Relaxed structures: P6422 TaSi2(0001) on P-4m2 AlInAs2(100) [zincblende (110)]

5 cells of TaSi2(0001) on 4 of AlInAs2(100), with [1-100] along [010]; the film is strained by +0.3% and −1.0% in the plane and +0.3% along its normal. The learned potential PET-MAD placed the film on the substrate, for up to three pairs of terminations. DFT then relaxed up to 6 Å on each side of the interface, with the rest of the substrate held and the rest of the film rigid, and the same atoms of each slab alone.

The strained slab of P6422 TaSi2(0001) alone (60 Si and 30 Ta atoms), relaxed in r2SCAN+rVV10:
90
Lattice="-8.2796 0 0 -4.1398 -11.7964 0 0 0 24" pbc="T T F"
Si -10.387 -9.842 6.422
Si -4.885 -9.831 6.422
Si -9.019 -7.473 6.424
Si -6.244 -7.486 6.42
Si -4.887 -5.108 6.419
Si -2.112 -5.125 6.424
Si -9.02 -2.751 6.422
Si -6.246 -2.769 6.42
Si -4.88 -0.389 6.421
Si -2.108 -0.411 6.419
Ta -7.634 -9.836 6.608
Ta -3.494 -7.478 6.608
Ta -7.638 -5.119 6.609
Ta -3.495 -2.759 6.609
Ta -7.634 -0.399 6.609
Ta -9.706 -11.017 8.712
Si -6.863 -11.02 8.695
Si -4.268 -11.013 8.696
Si -11.003 -8.661 8.696
Si -8.408 -8.654 8.696
Ta -5.565 -8.657 8.711
Ta -9.705 -6.298 8.711
Si -6.863 -6.301 8.695
Si -4.268 -6.295 8.695
Si -8.408 -3.935 8.696
Ta -5.565 -3.939 8.712
Si -2.724 -3.942 8.696
Si -6.863 -1.583 8.696
Si -4.268 -1.576 8.696
Ta -1.425 -1.579 8.712
Si -6.229 -9.89 10.896
Si -9.042 -9.784 10.895
Ta -3.496 -9.837 10.91
Si -10.368 -7.531 10.896
Ta -7.636 -7.478 10.91
Si -4.902 -7.424 10.895
Si -6.229 -5.172 10.896
Si -9.042 -5.065 10.895
Ta -3.496 -5.118 10.91
Ta -7.636 -2.759 10.91
Si -2.089 -2.812 10.896
Si -4.902 -2.706 10.895
Si -6.228 -0.453 10.896
Ta -3.496 -0.4 10.91
Si -0.762 -0.346 10.896
Si -4.901 -9.886 13.093
Si -10.368 -9.786 13.091
Ta -7.636 -9.838 13.09
Si -9.04 -7.526 13.093
Ta -3.496 -7.478 13.09
Si -6.229 -7.426 13.091
Si -4.901 -5.167 13.093
Ta -7.636 -5.119 13.09
Si -2.089 -5.067 13.091
Si -9.04 -2.808 13.093
Ta -3.496 -2.76 13.09
Si -6.229 -2.708 13.091
Ta -7.636 -0.4 13.09
Si -4.901 -0.448 13.093
Si -2.089 -0.348 13.091
Ta -9.706 -11.017 15.263
Si -6.878 -11.014 15.26
Si -4.253 -11.017 15.264
Si -11.018 -8.655 15.26
Si -8.393 -8.658 15.264
Ta -5.566 -8.658 15.263
Ta -9.706 -6.298 15.263
Si -6.878 -6.296 15.26
Si -4.253 -6.298 15.264
Si -8.393 -3.939 15.264
Ta -5.566 -3.939 15.263
Si -2.738 -3.937 15.26
Si -6.878 -1.577 15.26
Si -4.253 -1.58 15.264
Ta -1.426 -1.58 15.263
Ta -3.492 -9.836 17.366
Ta -7.632 -7.477 17.366
Ta -3.492 -5.118 17.366
Ta -7.632 -2.759 17.366
Ta -3.492 -0.399 17.366
Si -6.284 -9.867 17.469
Si -8.982 -9.808 17.469
Si -10.424 -7.508 17.469
Si -4.842 -7.449 17.469
Si -8.982 -5.089 17.469
Si -6.284 -5.148 17.469
Si -2.144 -2.789 17.469
Si -4.842 -2.73 17.469
Si -6.284 -0.43 17.469
Si -0.702 -0.371 17.469

The interface (24 Al, 48 As, 24 In, 60 Si and 30 Ta atoms), relaxed in r2SCAN+rVV10:
186
Lattice="-8.2796 0 0 -4.1398 -11.7964 0 0 0 50.4" pbc="T T F"
As -8.284 -10.325 7.005
As -4.144 -10.325 7.005
As -8.284 -4.427 7.005
As -4.144 -4.427 7.005
Al -10.353 -9.241 7.748
Al -6.213 -9.241 7.748
Al -6.213 -3.343 7.748
Al -2.074 -3.343 7.748
In -8.278 -11.762 9.236
In -4.138 -11.762 9.236
In -8.278 -5.864 9.236
In -4.138 -5.864 9.236
As -10.349 -7.475 9.415
As -6.209 -7.475 9.415
As -6.209 -1.577 9.415
As -2.07 -1.577 9.415
As -8.28 -10.22 11.402
As -4.14 -10.22 11.402
As -8.28 -4.322 11.402
As -4.14 -4.322 11.402
Al -10.35 -8.864 11.457
Al -6.21 -8.864 11.457
Al -6.21 -2.966 11.457
Al -2.07 -2.966 11.457
As -10.35 -7.499 13.5
As -6.21 -7.499 13.5
In -8.28 -5.898 13.5
In -4.14 -5.898 13.5
As -6.21 -1.601 13.5
As -2.07 -1.601 13.5
In -4.14 0 13.5
In 0 0 13.5
As -8.28 -10.195 15.57
As -4.14 -10.195 15.57
Al -10.35 -8.847 15.57
Al -6.21 -8.847 15.57
As -8.28 -4.297 15.57
As -4.14 -4.297 15.57
Al -6.21 -2.949 15.57
Al -2.07 -2.949 15.57
As -10.35 -7.499 17.64
As -6.21 -7.499 17.64
In -8.28 -5.898 17.64
In -4.14 -5.898 17.64
As -6.21 -1.601 17.64
As -2.07 -1.601 17.64
In -4.14 0 17.64
In 0 0 17.64
As -8.28 -10.195 19.71
As -4.14 -10.195 19.71
Al -10.35 -8.847 19.71
Al -6.21 -8.847 19.71
As -8.28 -4.297 19.71
As -4.14 -4.297 19.71
Al -6.21 -2.949 19.71
Al -2.07 -2.949 19.71
As -10.35 -7.499 21.78
As -6.21 -7.499 21.78
In -8.28 -5.898 21.78
In -4.14 -5.898 21.78
As -6.21 -1.601 21.78
As -2.07 -1.601 21.78
In -4.14 0 21.78
In 0 0 21.78
As -8.28 -10.195 23.849
As -4.14 -10.195 23.849
Al -10.35 -8.847 23.849
Al -6.21 -8.847 23.849
As -8.28 -4.297 23.849
As -4.14 -4.297 23.849
Al -6.21 -2.949 23.849
Al -2.07 -2.949 23.849
As -10.361 -7.386 25.831
As -6.205 -7.446 25.886
As -2.072 -1.642 25.943
In -4.158 -0.066 25.892
In -8.287 -0.045 25.885
In -8.268 -5.84 25.96
In -4.161 -5.824 25.961
As -6.234 -1.643 25.965
As -8.371 -10.112 27.825
Al -6.212 -8.946 27.825
As -4.085 -10.165 27.872
Al -10.392 -8.718 27.857
Al -6.233 -3.03 28.018
As -8.311 -4.315 28.114
As -4.131 -4.253 28.081
Al -2.065 -2.85 28.13
As -10.499 -7.318 29.877
As -2.043 -1.327 30.028
In -12.152 -11.572 30.05
As -6.245 -8.122 30.08
In -8.337 -11.141 30.177
In -8.072 -5.98 30.162
In -4.613 -5.826 30.158
As -6.251 -2.396 30.746
Ta -10.384 -11.724 32.402
Si -9.034 -9.385 32.417
Ta -10.417 -7.011 32.379
Si -3.413 -4.581 32.436
Si -4.983 -11.681 32.538
Ta -6.277 -9.366 32.459
Si -3.49 -9.358 32.458
Ta -6.296 -4.705 32.502
Si -9.083 -4.642 32.481
Si -7.861 -2.506 32.474
Si -4.652 -2.229 32.466
Si -7.558 -11.761 32.575
Si -7.601 -7.083 32.592
Si -4.975 -7.06 32.615
Ta -2.124 -2.285 32.574
Si -11.165 -10.572 34.627
Si -9.682 -8.192 34.646
Si -5.546 -1.113 34.621
Ta -8.367 -10.557 34.71
Si -5.527 -10.546 34.702
Si -7.021 -8.256 34.712
Ta -8.351 -5.856 34.721
Si -2.901 -5.867 34.666
Si -5.526 -5.844 34.704
Si -7.016 -3.521 34.663
Ta -4.23 -3.504 34.708
Si -1.384 -3.492 34.706
Si -2.898 -1.155 34.736
Ta -8.333 -1.137 34.673
Ta -4.211 -8.22 34.767
Ta -6.28 -11.751 36.903
Si -11.829 -11.692 36.871
Si -4.851 -9.461 36.91
Ta -10.421 -9.391 36.884
Si -7.713 -9.335 36.898
Si -9.001 -7.103 36.882
Ta -6.279 -7.038 36.9
Si -3.553 -6.954 36.897
Si -4.864 -4.725 36.892
Ta -2.143 -4.669 36.896
Si -7.699 -4.616 36.889
Si -9.003 -2.366 36.877
Ta -6.281 -2.311 36.864
Si -3.563 -2.257 36.889
Si -4.862 -0.012 36.876
Ta -10.42 -11.753 39.075
Si -4.874 -11.701 39.075
Ta -6.281 -9.394 39.075
Si -3.546 -9.442 39.078
Si -9.013 -9.342 39.075
Si -7.686 -7.082 39.078
Ta -10.42 -7.034 39.075
Si -4.874 -6.982 39.075
Ta -6.281 -4.675 39.075
Si -3.546 -4.723 39.078
Si -9.013 -4.623 39.075
Si -7.686 -2.364 39.078
Si -4.874 -2.264 39.075
Ta -2.141 -2.316 39.075
Si -3.546 -0.004 39.078
Si -11.178 -10.573 41.248
Ta -8.351 -10.573 41.248
Si -5.523 -10.571 41.245
Si -9.662 -8.211 41.245
Si -7.038 -8.214 41.248
Ta -4.211 -8.214 41.248
Ta -8.351 -5.854 41.248
Si -5.523 -5.852 41.245
Si -2.898 -5.855 41.248
Si -7.038 -3.495 41.248
Ta -4.211 -3.495 41.248
Si -1.383 -3.493 41.245
Ta -8.351 -1.136 41.248
Si -5.523 -1.133 41.245
Si -2.898 -1.136 41.248
Ta -6.277 -11.752 43.351
Ta -10.417 -9.393 43.351
Ta -6.277 -7.033 43.351
Ta -2.137 -4.674 43.351
Ta -6.277 -2.315 43.351
Si -9.069 -11.782 43.453
Si -11.766 -11.723 43.454
Si -7.626 -9.364 43.454
Si -4.929 -9.423 43.453
Si -9.069 -7.064 43.453
Si -3.487 -7.005 43.454
Si -4.929 -4.704 43.453
Si -7.626 -4.645 43.454
Si -9.069 -2.345 43.453
Si -3.487 -2.286 43.454
